Relaxed structures: P42/mmc PtS(100) on P63mc InN(0001)A

4 cells of PtS(100) on 8 of InN(0001)A, with [010] along [11-20]; the film is strained by +1.8% and +0.2% in the plane and −0.7% along its normal. The learned potential PET-MAD placed the film on the substrate, for up to three pairs of terminations. DFT then relaxed up to 6 Å on each side of the interface, with the rest of the substrate held and the rest of the film rigid, and the same atoms of each slab alone.

The interface (64 In, 64 N, 56 Pt and 56 S atoms), relaxed in r2SCAN+rVV10:
240
Lattice="7.0808 0 0 0 12.2644 0 0 0 60.48" pbc="T T F"
N 3.545 2.076 7.398
N 1.802 5.083 7.406
N 5.282 5.09 7.402
N 0.004 8.209 7.398
N 1.742 11.222 7.402
N 5.343 11.216 7.406
In 1.969 0.907 8.019
In 5.117 0.903 8.016
In 3.544 4.084 7.981
In 7.08 4.304 8.018
In 1.576 7.035 8.016
In 5.509 7.039 8.019
In 0.004 10.216 7.981
In 3.539 10.436 8.018
N 1.759 1.03 10.175
N 5.324 1.029 10.172
N 0 4.071 10.174
N 3.54 4.085 10.202
N 1.783 7.161 10.172
N 5.299 7.162 10.175
N 0 10.217 10.202
N 3.54 10.203 10.174
In 0 2.042 10.872
In 3.541 2.064 10.855
In 1.789 5.098 10.853
In 5.292 5.098 10.853
In 0.001 8.197 10.855
In 3.541 8.174 10.872
In 1.752 11.23 10.853
In 5.33 11.23 10.853
N 0 2.044 13.021
N 3.54 2.044 13.021
N 1.77 5.11 13.021
N 5.311 5.11 13.021
N 0 8.176 13.021
N 3.54 8.176 13.021
N 1.77 11.242 13.021
N 5.311 11.242 13.021
In 1.77 1.022 13.715
In 5.311 1.022 13.715
In 0 4.088 13.715
In 3.54 4.088 13.715
In 1.77 7.154 13.715
In 5.311 7.154 13.715
In 0 10.22 13.715
In 3.54 10.22 13.715
N 1.77 1.022 15.883
N 5.311 1.022 15.883
N 0 4.088 15.883
N 3.54 4.088 15.883
N 1.77 7.154 15.883
N 5.311 7.154 15.883
N 0 10.22 15.883
N 3.54 10.22 15.883
In 0 2.044 16.577
In 3.54 2.044 16.577
In 1.77 5.11 16.577
In 5.311 5.11 16.577
In 0 8.176 16.577
In 3.54 8.176 16.577
In 1.77 11.242 16.577
In 5.311 11.242 16.577
N 0 2.044 18.744
N 3.54 2.044 18.744
N 1.77 5.11 18.744
N 5.311 5.11 18.744
N 0 8.176 18.744
N 3.54 8.176 18.744
N 1.77 11.242 18.744
N 5.311 11.242 18.744
In 1.77 1.022 19.438
In 5.311 1.022 19.438
In 0 4.088 19.438
In 3.54 4.088 19.438
In 1.77 7.154 19.438
In 5.311 7.154 19.438
In 0 10.22 19.438
In 3.54 10.22 19.438
N 1.77 1.022 21.606
N 5.311 1.022 21.606
N 0 4.088 21.606
N 3.54 4.088 21.606
N 1.77 7.154 21.606
N 5.311 7.154 21.606
N 0 10.22 21.606
N 3.54 10.22 21.606
In 0 2.044 22.3
In 3.54 2.044 22.3
In 1.77 5.11 22.3
In 5.311 5.11 22.3
In 0 8.176 22.3
In 3.54 8.176 22.3
In 1.77 11.242 22.3
In 5.311 11.242 22.3
N 5.313 11.202 24.438
N 0.009 2.095 24.452
N 3.53 2.076 24.463
N 1.774 5.129 24.498
N 5.284 5.114 24.487
N 3.531 8.126 24.496
N 7.071 8.117 24.494
N 1.749 11.223 24.475
In 5.318 1.008 24.999
In 1.762 1.027 25.059
In 3.541 10.185 25.1
In 7.06 10.163 25.132
In 3.527 4.108 25.207
In 7.069 4.141 25.166
In 1.761 7.148 25.265
In 5.3 7.129 25.253
N 5.364 0.976 27.094
N 1.754 1.045 27.212
N 3.55 10.168 27.244
N 7.049 4.176 27.344
N 7.027 10.108 27.306
N 3.511 4.093 27.426
N 1.755 7.136 27.502
N 5.291 7.082 27.462
In 7.055 2.075 27.84
In 1.743 11.103 27.816
In 3.691 2.015 27.915
In 5.28 11.267 27.945
In 3.548 8.175 28.135
In 5.274 5.044 28.231
In 1.728 5.069 28.181
In 7.027 8.121 28.199
Pt 1.948 0.809 29.437
N 5.952 2.396 29.632
N 4.244 8.949 29.997
Pt 4.804 0.773 30.2
Pt 5.563 10.528 30.473
S 2.939 6.135 30.813
S 6.497 6.089 30.79
S 0.107 8.918 30.775
Pt 1.181 4.585 30.929
S 6.443 3.093 31.045
S 7.057 12.151 31.012
S 2.951 3.116 31.075
Pt 4.717 4.642 31.101
S 3.008 0.01 31.238
Pt 1.68 10.486 31.299
S 3.548 9.199 31.416
Pt 6.636 7.548 32.552
Pt 6.592 1.45 32.679
Pt 2.961 7.493 32.677
Pt 2.915 1.552 32.817
S 6.388 2.989 34.428
Pt 4.62 4.529 34.449
S 6.398 6.058 34.378
S 2.98 9.084 34.437
S 6.529 9.088 34.369
Pt 1.213 10.616 34.418
Pt 4.757 10.626 34.422
S 6.526 12.148 34.415
S 2.856 3.047 34.532
Pt 1.064 4.516 34.487
S 2.832 6.003 34.461
S 2.973 12.15 34.457
Pt 2.906 1.432 36.156
Pt 6.446 1.432 36.156
Pt 2.906 7.564 36.156
Pt 6.446 7.564 36.156
S 2.907 2.98 37.883
S 6.448 2.98 37.883
Pt 1.135 4.498 37.882
Pt 4.676 4.498 37.882
S 2.904 6.015 37.883
S 6.444 6.015 37.883
S 2.907 9.112 37.883
S 6.448 9.112 37.883
Pt 1.135 10.63 37.882
Pt 4.676 10.63 37.882
S 2.904 12.148 37.883
S 6.444 12.148 37.883
Pt 2.906 1.432 39.609
Pt 6.446 1.432 39.609
Pt 2.906 7.564 39.609
Pt 6.446 7.564 39.609
S 2.907 2.98 41.336
S 6.448 2.98 41.336
Pt 1.135 4.498 41.335
Pt 4.676 4.498 41.335
S 2.904 6.015 41.336
S 6.444 6.015 41.336
S 2.907 9.112 41.336
S 6.448 9.112 41.336
Pt 1.135 10.63 41.335
Pt 4.676 10.63 41.335
S 2.904 12.148 41.336
S 6.444 12.148 41.336
Pt 2.906 1.432 43.062
Pt 6.446 1.432 43.062
Pt 2.906 7.564 43.062
Pt 6.446 7.564 43.062
S 2.907 2.98 44.789
S 6.448 2.98 44.789
Pt 1.135 4.498 44.788
Pt 4.676 4.498 44.788
S 2.904 6.015 44.789
S 6.444 6.015 44.789
S 2.907 9.112 44.789
S 6.448 9.112 44.789
Pt 1.135 10.63 44.788
Pt 4.676 10.63 44.788
S 2.904 12.148 44.789
S 6.444 12.148 44.789
Pt 2.906 1.432 46.515
Pt 6.446 1.432 46.515
Pt 2.906 7.564 46.515
Pt 6.446 7.564 46.515
Pt 1.137 4.483 48.219
Pt 4.677 4.483 48.219
S 2.907 5.996 48.201
S 6.447 5.996 48.201
S 2.908 9.13 48.202
S 6.448 9.13 48.202
Pt 1.137 10.642 48.219
Pt 4.677 10.642 48.219
S 2.908 2.965 48.255
S 6.449 2.965 48.255
S 2.906 12.16 48.251
S 6.447 12.16 48.251
Pt 2.905 7.563 49.906
Pt 6.445 7.563 49.906
Pt 2.903 1.427 50.009
Pt 6.444 1.427 50.009
Pt 1.129 10.623 51.547
Pt 4.67 10.623 51.547
Pt 1.131 4.494 51.55
Pt 4.671 4.494 51.55
S 2.9 5.962 51.565
S 6.44 5.962 51.565
S 2.9 9.157 51.569
S 6.44 9.157 51.569
S 2.9 2.988 51.709
S 6.441 2.988 51.709
S 2.899 12.127 51.704
S 6.439 12.127 51.704
Pt 2.853 7.559 53.119
Pt 6.393 7.559 53.119

The strained slab of P42/mmc PtS(100) alone (56 Pt and 56 S atoms), relaxed in r2SCAN+rVV10:
112
Lattice="7.0808 0 0 0 12.2644 0 0 0 38.4" pbc="T T F"
Pt 6.507 1.378 7.38
Pt 2.172 1.377 7.526
S 2.864 5.917 8.823
S 6.401 5.928 8.801
S 2.865 9.103 8.823
S 6.401 9.093 8.8
Pt 4.634 4.394 8.877
Pt 4.635 10.626 8.877
S 2.86 2.937 8.962
S 6.394 2.958 8.974
Pt 1.096 4.398 8.983
Pt 1.096 10.622 8.984
S 2.86 12.083 8.963
S 6.394 12.062 8.974
Pt 2.884 7.51 10.497
Pt 6.385 7.511 10.49
Pt 2.901 1.378 10.646
Pt 6.361 1.378 10.63
S 2.865 2.948 12.343
S 6.398 2.946 12.341
Pt 1.091 4.46 12.298
Pt 4.632 4.46 12.327
S 2.865 5.985 12.272
S 6.399 5.987 12.267
S 2.866 9.035 12.272
S 6.399 9.034 12.267
Pt 1.092 10.56 12.298
Pt 4.632 10.56 12.326
S 2.865 12.072 12.343
S 6.399 12.074 12.341
Pt 2.861 1.378 14.029
Pt 6.402 1.378 14.029
Pt 2.861 7.51 14.029
Pt 6.402 7.51 14.029
S 2.863 2.926 15.755
S 6.403 2.926 15.755
Pt 1.091 4.444 15.755
Pt 4.631 4.444 15.755
S 2.859 5.962 15.756
S 6.4 5.962 15.756
S 2.863 9.059 15.755
S 6.403 9.059 15.755
Pt 1.091 10.576 15.755
Pt 4.631 10.576 15.755
S 2.859 12.094 15.756
S 6.4 12.094 15.756
Pt 2.861 1.378 17.482
Pt 6.402 1.378 17.482
Pt 2.861 7.51 17.482
Pt 6.402 7.51 17.482
S 2.863 2.926 19.208
S 6.403 2.926 19.208
Pt 1.091 4.444 19.208
Pt 4.631 4.444 19.208
S 2.859 5.962 19.209
S 6.4 5.962 19.209
S 2.863 9.059 19.208
S 6.403 9.059 19.208
Pt 1.091 10.576 19.208
Pt 4.631 10.576 19.208
S 2.859 12.094 19.209
S 6.4 12.094 19.209
Pt 2.861 1.378 20.935
Pt 6.402 1.378 20.935
Pt 2.861 7.51 20.935
Pt 6.402 7.51 20.935
S 2.863 2.926 22.661
S 6.403 2.926 22.661
Pt 1.091 4.444 22.661
Pt 4.631 4.444 22.661
S 2.859 5.962 22.662
S 6.4 5.962 22.662
S 2.863 9.059 22.661
S 6.403 9.059 22.661
Pt 1.091 10.576 22.661
Pt 4.631 10.576 22.661
S 2.859 12.094 22.662
S 6.4 12.094 22.662
Pt 2.861 1.378 24.388
Pt 6.402 1.378 24.388
Pt 2.861 7.51 24.388
Pt 6.402 7.51 24.388
S 2.864 2.911 26.128
S 6.404 2.911 26.128
Pt 1.093 4.429 26.092
Pt 4.633 4.429 26.092
S 2.862 5.943 26.074
S 6.403 5.943 26.074
S 2.863 9.076 26.075
S 6.404 9.076 26.075
Pt 1.092 10.589 26.091
Pt 4.633 10.589 26.091
S 2.862 12.107 26.123
S 6.402 12.107 26.123
Pt 2.86 7.509 27.778
Pt 6.401 7.509 27.778
Pt 2.859 1.373 27.882
Pt 6.399 1.373 27.882
Pt 1.087 4.44 29.423
Pt 4.627 4.44 29.423
S 2.856 5.909 29.438
S 6.396 5.909 29.438
S 2.856 9.103 29.441
S 6.396 9.103 29.441
Pt 1.085 10.569 29.419
Pt 4.625 10.569 29.419
S 2.856 2.934 29.581
S 6.396 2.934 29.581
S 2.854 12.074 29.577
S 6.395 12.074 29.577
Pt 2.808 7.506 30.991
Pt 6.349 7.506 30.991

The interface (64 In, 64 N, 56 Pt and 56 S atoms), relaxed in r2SCAN+rVV10:
240
Lattice="7.0808 0 0 0 12.2644 0 0 0 60.48" pbc="T T F"
In 5.3 1.017 6.518
In 1.76 7.149 6.518
N 5.31 1.019 8.709
N 1.769 7.151 8.709
N 1.77 1.018 8.923
N 3.542 4.084 8.923
N 7.08 4.084 8.918
N 5.31 7.15 8.923
N 0.002 10.217 8.923
N 3.539 10.216 8.918
In 5.311 5.106 9.331
In 1.771 11.238 9.331
In 0.01 2.048 9.385
In 3.529 2.047 9.389
In 1.77 5.094 9.387
In 3.55 8.18 9.385
In 7.07 8.179 9.389
In 5.311 11.226 9.387
N 3.55 2.038 11.589
N 7.071 2.038 11.586
N 1.77 5.12 11.588
N 5.31 5.11 11.572
N 0.009 8.171 11.589
N 3.531 8.17 11.586
N 1.77 11.242 11.572
N 5.311 11.252 11.588
In 1.77 1.017 12.206
In 5.311 1.021 12.237
In 3.544 4.089 12.206
In 7.077 4.089 12.206
In 5.311 7.149 12.206
In 1.771 7.153 12.237
In 0.004 10.221 12.206
In 3.537 10.221 12.206
N 1.77 1.022 14.394
N 5.311 1.022 14.394
N 0 4.088 14.394
N 3.54 4.088 14.394
N 1.77 7.154 14.394
N 5.311 7.154 14.394
N 0 10.22 14.394
N 3.54 10.22 14.394
In 0 2.044 15.089
In 3.54 2.044 15.089
In 1.77 5.11 15.089
In 5.311 5.11 15.089
In 0 8.176 15.089
In 3.54 8.176 15.089
In 1.77 11.242 15.089
In 5.311 11.242 15.089
N 0 2.044 17.256
N 3.54 2.044 17.256
N 1.77 5.11 17.256
N 5.311 5.11 17.256
N 0 8.176 17.256
N 3.54 8.176 17.256
N 1.77 11.242 17.256
N 5.311 11.242 17.256
In 1.77 1.022 17.95
In 5.311 1.022 17.95
In 0 4.088 17.95
In 3.54 4.088 17.95
In 1.77 7.154 17.95
In 5.311 7.154 17.95
In 0 10.22 17.95
In 3.54 10.22 17.95
N 1.77 1.022 20.118
N 5.311 1.022 20.118
N 0 4.088 20.118
N 3.54 4.088 20.118
N 1.77 7.154 20.118
N 5.311 7.154 20.118
N 0 10.22 20.118
N 3.54 10.22 20.118
In 0 2.044 20.812
In 3.54 2.044 20.812
In 1.77 5.11 20.812
In 5.311 5.11 20.812
In 0 8.176 20.812
In 3.54 8.176 20.812
In 1.77 11.242 20.812
In 5.311 11.242 20.812
N 0 2.044 22.979
N 3.54 2.044 22.979
N 1.77 5.11 22.979
N 5.311 5.11 22.979
N 0 8.176 22.979
N 3.54 8.176 22.979
N 1.77 11.242 22.979
N 5.311 11.242 22.979
In 1.77 1.022 23.673
In 5.311 1.022 23.673
In 0 4.088 23.673
In 3.54 4.088 23.673
In 1.77 7.154 23.673
In 5.311 7.154 23.673
In 0 10.22 23.673
In 3.54 10.22 23.673
N 5.205 0.939 25.789
N 7.027 4.116 25.823
N 1.829 7.093 25.834
N 5.338 7.183 25.815
N 1.665 1.088 25.902
N 3.549 4.036 25.856
N 0.146 10.225 25.855
N 3.644 10.238 25.857
In 6.839 2.082 26.419
In 5.268 5.162 26.482
In 0.07 8.143 26.524
In 3.54 1.995 26.565
In 1.762 5.068 26.556
In 3.556 8.17 26.575
In 5.457 11.225 26.572
In 1.905 11.301 26.551
N 1.704 4.311 28.551
N 0.118 8.123 28.632
In 1.357 2.025 28.73
N 6.388 2.17 28.677
N 5.196 5.248 28.672
N 3.722 8.246 28.68
N 5.829 11.294 28.739
N 3.439 1.884 28.768
N 2.236 11.267 28.752
In 0.501 10.074 29.255
In 4.03 10.202 29.254
In 3.632 4.019 29.388
In 6.903 4.329 29.429
In 5.427 7.277 29.352
Pt 5.966 0.625 30.044
Pt 2.773 0.464 30.188
S 6.086 2.09 31.829
S 2.338 8.292 31.842
S 2.629 2.078 31.895
S 2.541 5.145 31.905
S 5.86 8.292 31.878
S 5.871 11.37 31.855
Pt 0.792 3.582 31.98
S 6.114 5.128 31.963
Pt 0.558 9.824 31.98
Pt 4.09 9.829 32.035
S 2.332 11.32 31.955
Pt 4.331 3.621 32.051
Pt 2.469 0.597 33.635
Pt 6.029 0.609 33.575
Pt 6.049 6.743 33.571
Pt 2.459 6.751 33.553
S 2.554 2.172 35.329
S 6.093 2.162 35.31
Pt 0.788 3.681 35.321
Pt 4.329 3.686 35.303
S 2.547 5.209 35.3
S 6.099 5.205 35.312
S 2.452 8.285 35.293
S 5.993 8.29 35.299
Pt 0.678 9.806 35.319
Pt 4.219 9.808 35.306
S 2.449 11.316 35.345
S 5.995 11.33 35.317
Pt 2.503 0.618 37.037
Pt 6.043 0.618 37.037
Pt 2.503 6.75 37.037
Pt 6.043 6.75 37.037
S 2.505 2.166 38.764
S 6.045 2.166 38.764
Pt 0.733 3.684 38.763
Pt 4.273 3.684 38.763
S 2.501 5.202 38.764
S 6.042 5.202 38.764
S 2.505 8.299 38.764
S 6.045 8.299 38.764
Pt 0.733 9.816 38.763
Pt 4.273 9.816 38.763
S 2.501 11.334 38.764
S 6.042 11.334 38.764
Pt 2.503 0.618 40.49
Pt 6.043 0.618 40.49
Pt 2.503 6.75 40.49
Pt 6.043 6.75 40.49
S 2.505 2.166 42.217
S 6.045 2.166 42.217
Pt 0.733 3.684 42.216
Pt 4.273 3.684 42.216
S 2.501 5.202 42.217
S 6.042 5.202 42.217
S 2.505 8.299 42.217
S 6.045 8.299 42.217
Pt 0.733 9.816 42.216
Pt 4.273 9.816 42.216
S 2.501 11.334 42.217
S 6.042 11.334 42.217
Pt 2.503 0.618 43.943
Pt 6.043 0.618 43.943
Pt 2.503 6.75 43.943
Pt 6.043 6.75 43.943
S 2.505 2.166 45.67
S 6.045 2.166 45.67
Pt 0.733 3.684 45.669
Pt 4.273 3.684 45.669
S 2.501 5.202 45.67
S 6.042 5.202 45.67
S 2.505 8.299 45.67
S 6.045 8.299 45.67
Pt 0.733 9.816 45.669
Pt 4.273 9.816 45.669
S 2.501 11.334 45.67
S 6.042 11.334 45.67
Pt 2.503 0.618 47.396
Pt 6.043 0.618 47.396
Pt 2.503 6.75 47.396
Pt 6.043 6.75 47.396
S 2.506 2.151 49.136
S 6.046 2.151 49.136
Pt 0.734 3.669 49.1
Pt 4.275 3.669 49.1
S 2.504 5.183 49.082
S 6.044 5.183 49.082
S 2.505 8.316 49.083
S 6.046 8.316 49.083
Pt 0.734 9.829 49.1
Pt 4.274 9.829 49.1
S 2.504 11.347 49.132
S 6.044 11.347 49.132
Pt 2.502 6.749 50.787
Pt 6.043 6.749 50.787
Pt 2.501 0.613 50.89
Pt 6.041 0.613 50.89
Pt 0.728 3.68 52.431
Pt 4.269 3.68 52.431
S 2.498 5.149 52.446
S 6.038 5.149 52.446
S 2.498 8.343 52.45
S 6.038 8.343 52.45
Pt 0.727 9.809 52.428
Pt 4.267 9.809 52.428
S 2.498 2.174 52.589
S 6.038 2.174 52.589
S 2.496 11.314 52.585
S 6.037 11.314 52.585
Pt 2.45 6.746 54
Pt 5.991 6.746 54

The interface (64 In, 64 N, 56 Pt and 56 S atoms), relaxed in r2SCAN+rVV10:
240
Lattice="7.0808 0 0 0 12.2644 0 0 0 60.48" pbc="T T F"
N 3.545 2.076 6.967
N 1.802 5.083 6.974
N 5.282 5.09 6.971
N 0.004 8.209 6.967
N 1.742 11.222 6.971
N 5.343 11.216 6.974
In 3.544 4.084 7.55
In 0.004 10.216 7.55
In 1.969 0.907 7.587
In 5.117 0.903 7.585
In 7.08 4.304 7.586
In 1.576 7.035 7.585
In 5.509 7.039 7.587
In 3.539 10.436 7.586
N 1.759 1.03 9.743
N 5.324 1.029 9.741
N 0 4.071 9.743
N 1.783 7.161 9.741
N 5.299 7.162 9.743
N 3.54 10.203 9.743
N 3.54 4.085 9.771
N 0 10.217 9.771
In 0 2.042 10.44
In 3.541 2.064 10.423
In 1.789 5.098 10.421
In 5.292 5.098 10.422
In 0.001 8.197 10.423
In 3.541 8.174 10.44
In 1.752 11.23 10.422
In 5.33 11.23 10.421
N 0 2.044 12.589
N 3.54 2.044 12.589
N 1.77 5.11 12.589
N 5.311 5.11 12.589
N 0 8.176 12.589
N 3.54 8.176 12.589
N 1.77 11.242 12.589
N 5.311 11.242 12.589
In 1.77 1.022 13.284
In 5.311 1.022 13.284
In 0 4.088 13.284
In 3.54 4.088 13.284
In 1.77 7.154 13.284
In 5.311 7.154 13.284
In 0 10.22 13.284
In 3.54 10.22 13.284
N 1.77 1.022 15.451
N 5.311 1.022 15.451
N 0 4.088 15.451
N 3.54 4.088 15.451
N 1.77 7.154 15.451
N 5.311 7.154 15.451
N 0 10.22 15.451
N 3.54 10.22 15.451
In 0 2.044 16.145
In 3.54 2.044 16.145
In 1.77 5.11 16.145
In 5.311 5.11 16.145
In 0 8.176 16.145
In 3.54 8.176 16.145
In 1.77 11.242 16.145
In 5.311 11.242 16.145
N 0 2.044 18.312
N 3.54 2.044 18.312
N 1.77 5.11 18.312
N 5.311 5.11 18.312
N 0 8.176 18.312
N 3.54 8.176 18.312
N 1.77 11.242 18.312
N 5.311 11.242 18.312
In 1.77 1.022 19.007
In 5.311 1.022 19.007
In 0 4.088 19.007
In 3.54 4.088 19.007
In 1.77 7.154 19.007
In 5.311 7.154 19.007
In 0 10.22 19.007
In 3.54 10.22 19.007
N 1.77 1.022 21.174
N 5.311 1.022 21.174
N 0 4.088 21.174
N 3.54 4.088 21.174
N 1.77 7.154 21.174
N 5.311 7.154 21.174
N 0 10.22 21.174
N 3.54 10.22 21.174
In 0 2.044 21.868
In 3.54 2.044 21.868
In 1.77 5.11 21.868
In 5.311 5.11 21.868
In 0 8.176 21.868
In 3.54 8.176 21.868
In 1.77 11.242 21.868
In 5.311 11.242 21.868
N 3.523 8.139 24.026
N 7.063 8.138 24.025
N 1.758 11.288 24.002
N 5.304 11.315 24.019
N 3.558 2.068 24.072
N 7.069 2.08 24.06
N 1.746 5.036 24.111
N 5.296 5.045 24.059
In 3.536 10.231 24.554
In 7.067 10.226 24.558
In 1.763 1.07 24.722
In 1.751 7.101 24.667
In 5.293 7.086 24.681
In 5.328 1.079 24.81
In 3.548 4.075 24.856
In 7.027 4.066 24.899
N 3.537 10.21 26.665
N 7.061 10.206 26.673
N 5.278 7.064 26.839
N 1.771 1.029 26.876
N 1.737 7.091 26.875
N 5.378 1.095 27.04
N 3.555 4.069 27.153
N 6.963 4.081 27.171
In 3.539 8.176 27.314
In 7.028 8.175 27.323
In 1.756 11.198 27.337
In 5.302 11.225 27.359
In 1.718 5.063 27.557
In 3.515 1.959 27.695
In 0.15 2.004 27.996
In 5.249 5.219 28.059
S 3.228 11.797 29.592
S 3.376 8.743 29.722
S 6.763 8.726 29.742
S 6.92 11.754 29.659
Pt 1.54 10.181 29.878
Pt 5.077 10.33 29.891
N 1.163 2.265 29.973
N 5.016 5.911 30.112
Pt 2.715 1.135 31.034
Pt 7.055 1.084 31.207
Pt 3.591 7.061 31.172
Pt 6.332 7.077 31.197
S 3.175 11.792 32.837
S 3.014 2.595 32.877
S 6.715 2.596 32.933
S 3.18 5.575 32.914
S 6.569 5.574 32.945
S 3.1 8.667 32.871
S 6.729 8.681 32.907
Pt 1.375 10.246 32.894
Pt 4.908 10.201 32.891
S 6.633 11.758 32.909
Pt 4.866 4.021 32.989
Pt 1.327 4.153 32.991
Pt 3.083 1.029 34.593
Pt 6.656 1.025 34.63
Pt 3.12 7.15 34.614
Pt 6.631 7.153 34.631
S 3.089 2.571 36.344
S 6.63 2.571 36.344
Pt 1.317 4.088 36.343
Pt 4.857 4.088 36.343
S 3.086 5.606 36.344
S 6.626 5.606 36.344
S 3.089 8.703 36.344
S 6.63 8.703 36.344
Pt 1.317 10.221 36.343
Pt 4.857 10.221 36.343
S 3.086 11.738 36.344
S 6.626 11.738 36.344
Pt 3.087 1.023 38.07
Pt 6.628 1.023 38.07
Pt 3.087 7.155 38.07
Pt 6.628 7.155 38.07
S 3.089 2.571 39.797
S 6.63 2.571 39.797
Pt 1.317 4.088 39.796
Pt 4.857 4.088 39.796
S 3.086 5.606 39.797
S 6.626 5.606 39.797
S 3.089 8.703 39.797
S 6.63 8.703 39.797
Pt 1.317 10.221 39.796
Pt 4.857 10.221 39.796
S 3.086 11.738 39.797
S 6.626 11.738 39.797
Pt 3.087 1.023 41.523
Pt 6.628 1.023 41.523
Pt 3.087 7.155 41.523
Pt 6.628 7.155 41.523
S 3.089 2.571 43.25
S 6.63 2.571 43.25
Pt 1.317 4.088 43.249
Pt 4.857 4.088 43.249
S 3.089 8.703 43.25
S 6.63 8.703 43.25
Pt 1.317 10.221 43.249
Pt 4.857 10.221 43.249
S 3.086 5.606 43.25
S 6.626 5.606 43.25
S 3.086 11.738 43.25
S 6.626 11.738 43.25
Pt 3.087 1.023 44.976
Pt 6.628 1.023 44.976
Pt 3.087 7.155 44.976
Pt 6.628 7.155 44.976
S 3.089 2.571 46.703
S 6.63 2.571 46.703
Pt 1.317 4.088 46.702
Pt 4.857 4.088 46.702
S 3.086 5.606 46.703
S 6.626 5.606 46.703
S 3.089 8.703 46.703
S 6.63 8.703 46.703
Pt 1.317 10.221 46.702
Pt 4.857 10.221 46.702
S 3.086 11.738 46.703
S 6.626 11.738 46.703
Pt 3.085 1.016 48.422
Pt 6.625 1.016 48.422
Pt 3.083 7.159 48.422
Pt 6.624 7.159 48.422
S 3.081 2.58 50.114
S 6.622 2.58 50.114
Pt 1.311 4.083 50.146
Pt 4.852 4.083 50.146
S 3.081 5.586 50.107
S 6.622 5.586 50.107
Pt 1.315 10.218 50.115
Pt 4.856 10.218 50.115
S 3.087 8.711 50.161
S 6.628 8.711 50.161
S 3.085 11.724 50.156
S 6.625 11.724 50.156
Pt 3.072 1.115 51.81
Pt 6.613 1.115 51.81
Pt 3.075 7.047 51.806
Pt 6.615 7.047 51.806
Pt 1.291 4.072 53.412
Pt 4.831 4.072 53.412
S 3.063 2.569 53.527
S 6.603 2.569 53.527
S 3.062 5.575 53.505
S 6.602 5.575 53.505

The strained slab of P42/mmc PtS(100) alone (56 Pt and 56 S atoms), relaxed in r2SCAN+rVV10:
112
Lattice="7.0808 0 0 0 12.2644 0 0 0 38.4" pbc="T T F"
S 3.042 8.677 7.244
S 6.582 8.677 7.244
S 3.042 11.677 7.245
S 6.582 11.677 7.245
Pt 1.272 10.177 7.411
Pt 4.812 10.177 7.411
Pt 3.043 0.899 8.91
Pt 6.584 0.899 8.91
Pt 3.043 7.191 8.91
Pt 6.584 7.191 8.91
Pt 1.274 10.178 10.426
Pt 4.814 10.178 10.426
S 3.046 2.546 10.576
S 6.586 2.546 10.576
S 3.045 5.546 10.577
S 6.586 5.546 10.577
S 3.044 8.664 10.57
S 6.585 8.664 10.57
S 3.044 11.692 10.571
S 6.585 11.692 10.571
Pt 1.275 4.046 10.666
Pt 4.816 4.046 10.666
Pt 3.048 0.979 12.286
Pt 6.588 0.979 12.286
Pt 3.048 7.115 12.287
Pt 6.589 7.115 12.287
S 3.054 2.53 14.019
S 6.594 2.53 14.019
Pt 1.282 4.047 14.018
Pt 4.822 4.047 14.018
S 3.05 5.565 14.019
S 6.59 5.565 14.019
S 3.054 8.662 14.019
S 6.594 8.662 14.019
Pt 1.282 10.18 14.018
Pt 4.822 10.18 14.018
S 3.05 11.697 14.019
S 6.59 11.697 14.019
Pt 3.052 0.982 15.745
Pt 6.592 0.982 15.745
Pt 3.052 7.114 15.745
Pt 6.592 7.114 15.745
S 3.054 2.53 17.472
S 6.594 2.53 17.472
Pt 1.282 4.047 17.471
Pt 4.822 4.047 17.471
S 3.05 5.565 17.472
S 6.59 5.565 17.472
S 3.054 8.662 17.472
S 6.594 8.662 17.472
Pt 1.282 10.18 17.471
Pt 4.822 10.18 17.471
S 3.05 11.697 17.472
S 6.59 11.697 17.472
Pt 3.052 0.982 19.198
Pt 6.592 0.982 19.198
Pt 3.052 7.114 19.198
Pt 6.592 7.114 19.198
S 3.054 2.53 20.925
S 6.594 2.53 20.925
Pt 1.282 4.047 20.924
Pt 4.822 4.047 20.924
S 3.05 5.565 20.925
S 6.59 5.565 20.925
S 3.054 8.662 20.925
S 6.594 8.662 20.925
Pt 1.282 10.18 20.924
Pt 4.822 10.18 20.924
S 3.05 11.697 20.925
S 6.59 11.697 20.925
Pt 3.052 0.982 22.651
Pt 6.592 0.982 22.651
Pt 3.052 7.114 22.651
Pt 6.592 7.114 22.651
S 3.054 2.53 24.378
S 6.594 2.53 24.378
Pt 1.282 4.047 24.377
Pt 4.822 4.047 24.377
S 3.05 5.565 24.378
S 6.59 5.565 24.378
S 3.054 8.662 24.378
S 6.594 8.662 24.378
Pt 1.282 10.18 24.377
Pt 4.822 10.18 24.377
S 3.05 11.697 24.378
S 6.59 11.697 24.378
Pt 3.049 0.975 26.097
Pt 6.59 0.975 26.097
Pt 3.048 7.118 26.098
Pt 6.588 7.118 26.098
S 3.046 2.539 27.789
S 6.586 2.539 27.789
Pt 1.276 4.042 27.822
Pt 4.816 4.042 27.822
S 3.046 5.545 27.782
S 6.586 5.545 27.782
S 3.051 8.67 27.836
S 6.592 8.67 27.836
Pt 1.28 10.177 27.791
Pt 4.82 10.177 27.791
S 3.049 11.683 27.831
S 6.59 11.683 27.831
Pt 3.037 1.074 29.486
Pt 6.577 1.074 29.486
Pt 3.039 7.006 29.481
Pt 6.579 7.006 29.481
Pt 1.255 4.031 31.087
Pt 4.796 4.031 31.087
S 3.027 2.528 31.202
S 6.567 2.528 31.202
S 3.026 5.534 31.18
S 6.566 5.534 31.18
